Relaxed structures: In0.5Al0.5As/In0.6875Al0.3125As on InAs(110)

Each layer is strained to the substrate's lattice, and an alloy is one quasirandom cell.

A superlattice of the two layers (Al26As64In38), relaxed in r2SCAN:
128
Lattice="8.6069 0 0 0 12.172 0 0 0 32.8498" pbc="T T T"
As 2.264 10.631 0.9
As 2.144 4.604 1.003
As 6.461 4.572 1.03
In 4.321 6.147 0.97
In 8.587 6.151 1.005
As 6.342 10.554 0.984
Al 4.318 12.058 1.027
In 8.59 12.06 0.961
As 4.304 1.314 3.067
As 0.003 1.425 3.126
In 2.191 2.966 3.071
In 6.42 2.959 3.117
As 8.498 7.777 3.068
In 2.186 9.162 3.097
Al 6.422 9.17 3.074
As 4.416 7.653 3.154
As 2.263 4.709 5.072
Al 4.334 6.135 5.115
In 8.573 6.123 5.12
As 6.452 10.684 5.081
Al 4.332 12.112 5.127
Al 8.574 12.129 5.108
As 6.338 4.597 5.212
As 2.15 10.798 5.196
As 8.495 1.549 7.007
As 4.305 7.754 7.009
As 4.418 1.442 7.114
In 2.185 2.977 7.077
Al 6.423 2.986 7.095
As 0.003 7.868 7.113
Al 2.182 9.188 7.082
Al 6.429 9.173 7.08
As 2.264 10.679 9.048
As 6.455 4.482 9.056
In 4.337 6.117 9.118
In 8.568 6.126 9.111
As 6.34 10.571 9.147
Al 4.336 12.096 9.099
In 8.574 12.096 9.117
As 2.146 4.598 9.15
As 4.305 1.321 11.15
In 2.191 2.969 11.219
In 6.421 2.96 11.218
As 8.494 7.766 11.174
In 2.186 9.163 11.224
Al 6.424 9.168 11.22
As 0.004 1.43 11.298
As 4.421 7.647 11.292
As 2.261 4.723 13.208
In 8.575 6.124 13.231
As 6.453 10.678 13.234
Al 4.333 12.112 13.205
As 6.346 4.609 13.306
Al 4.336 6.141 13.259
As 2.153 10.788 13.337
Al 8.576 12.124 13.27
As 4.416 1.521 15.111
As 8.494 1.543 15.174
In 2.169 3.001 15.21
Al 6.437 3.004 15.187
As 4.305 7.747 15.167
As 0.003 7.838 15.234
Al 6.443 9.146 15.225
Al 2.167 9.161 15.214
As 6.458 4.478 17.164
In 8.568 6.107 17.239
As 2.16 10.589 17.214
In 4.338 12.098 17.232
As 2.144 4.595 17.308
In 4.34 6.11 17.282
As 6.441 10.472 17.328
In 8.568 12.099 17.3
As 8.497 7.684 19.345
As 4.301 1.481 19.351
In 2.147 3.024 19.42
In 6.457 3.018 19.37
In 2.151 9.091 19.391
Al 6.458 9.098 19.41
As 8.604 1.422 19.499
As 4.411 7.635 19.469
As 6.351 4.688 21.429
As 6.557 10.563 21.445
In 4.32 12.053 21.442
As 2.257 4.722 21.451
In 8.59 6.136 21.458
Al 4.324 6.16 21.459
As 2.049 10.644 21.531
Al 8.591 12.075 21.462
As 8.597 1.434 23.405
As 4.305 7.734 23.403
As 4.31 1.491 23.512
In 2.15 3.022 23.479
In 6.456 3.012 23.46
As 0.002 7.794 23.51
Al 2.149 9.117 23.477
Al 6.46 9.111 23.485
As 2.162 10.538 25.49
As 2.143 4.6 25.589
As 6.465 4.567 25.57
In 4.322 6.141 25.559
In 8.589 6.132 25.562
As 6.445 10.453 25.59
In 4.324 12.059 25.589
In 8.587 12.063 25.569
As 4.302 1.473 27.696
In 2.15 3.021 27.701
In 6.456 3.015 27.703
As 8.502 7.694 27.667
In 2.155 9.09 27.689
Al 6.457 9.1 27.689
As 0 1.416 27.755
As 4.409 7.64 27.757
As 2.261 4.71 29.742
Al 4.323 6.157 29.743
As 6.555 10.572 29.717
Al 8.591 12.079 29.726
As 6.347 4.678 29.766
In 8.591 6.137 29.776
As 2.049 10.655 29.814
In 4.32 12.059 29.797
As 8.599 1.44 31.661
As 4.304 7.743 31.671
In 2.17 2.998 31.77
In 6.438 2.984 31.787
As 0.003 7.83 31.815
Al 2.164 9.147 31.769
Al 6.445 9.14 31.765
As 4.31 1.415 31.945
